Relaxed surfaces of NiPt3 (Pm-3m)

Miller indices refer to the conventional cell with roughly a = 3.9 Å. A slab's termination, or an adsorbate's site, needn't be the most stable one. Unless it was free, the lattice is the bulk crystal's, which may come from another functional.

A (111) slab (4 Ni and 12 Pt atoms), relaxed in RPBE:
16
Lattice="5.5196 0 0 -2.7598 4.7801 0 0 0 20.9801" pbc="T T F"
Pt 0 1.578 7.125
Pt -1.394 3.991 7.125
Pt 1.394 3.991 7.125
Ni 2.76 1.593 7.168
Ni 0 0 9.355
Pt -1.378 2.391 9.385
Pt 1.378 2.391 9.385
Pt 0 4.778 9.385
Pt 1.378 0.795 11.596
Pt 4.142 0.795 11.596
Ni 0 3.187 11.626
Pt 2.76 3.189 11.596
Ni 2.76 1.593 13.812
Pt 0 1.609 13.855
Pt -1.366 3.976 13.855
Pt 1.366 3.976 13.855

A (111) slab with H added as an adsorbate (1 H, 4 Ni and 12 Pt atoms, net moment 0.1 μB), relaxed in RPBE with the first 8 atoms held:
17
Lattice="5.5196 0 0 -2.7598 4.7801 0 0 0 20.9801" pbc="T T F"
Pt 0 1.578 5.875
Ni 2.76 1.593 5.918
Pt -1.394 3.991 5.875
Pt 1.394 3.991 5.875
Ni 0 0 8.105
Pt -1.378 2.391 8.135
Pt 1.378 2.391 8.135
Pt 0 4.778 8.135
Pt 4.142 0.795 10.345
Pt 2.76 3.19 10.345
Pt 1.377 0.795 10.374
Ni -0.01 3.181 10.381
Ni 2.736 1.58 12.58
Pt 1.346 3.964 12.591
Pt 0.007 1.58 12.662
Pt -1.388 3.997 12.662
H -1.333 2.417 13.543

A (111) slab with H added as an adsorbate (1 H, 4 Ni and 12 Pt atoms, net moment 0.2 μB), relaxed in RPBE with the first 8 atoms held:
17
Lattice="5.5196 0 0 -2.7598 4.7801 0 0 0 20.9801" pbc="T T F"
Pt 0 1.578 5.875
Ni 2.76 1.593 5.918
Pt -1.394 3.991 5.875
Pt 1.394 3.991 5.875
Ni 0 0 8.105
Pt -1.378 2.391 8.135
Pt 1.378 2.391 8.135
Pt 0 4.778 8.135
Pt 1.375 0.794 10.352
Pt 4.144 0.794 10.352
Ni 0 3.187 10.392
Pt 2.76 3.192 10.352
Ni 2.76 1.593 12.556
Pt 0 1.639 12.65
Pt -1.34 3.961 12.65
Pt 1.34 3.961 12.65
H 0 0 13.521

A (111) slab with H added as an adsorbate (1 H, 4 Ni and 12 Pt atoms, net moment 0.2 μB), relaxed in RPBE with the first 8 atoms held:
17
Lattice="5.5196 0 0 -2.7598 4.7801 0 0 0 20.9801" pbc="T T F"
Pt 0 1.578 5.875
Ni 2.76 1.593 5.918
Pt -1.394 3.991 5.875
Pt 1.394 3.991 5.875
Ni 0 0 8.105
Pt -1.378 2.391 8.135
Pt 1.378 2.391 8.135
Pt 0 4.778 8.135
Pt 1.384 0.799 10.35
Pt 4.154 0.806 10.353
Ni 0.008 3.192 10.382
Pt 2.774 3.194 10.353
Ni 2.799 1.616 12.588
Pt 1.395 3.992 12.588
Pt 0.012 1.642 12.665
Pt -1.332 3.969 12.665
H 1.381 0.797 13.508
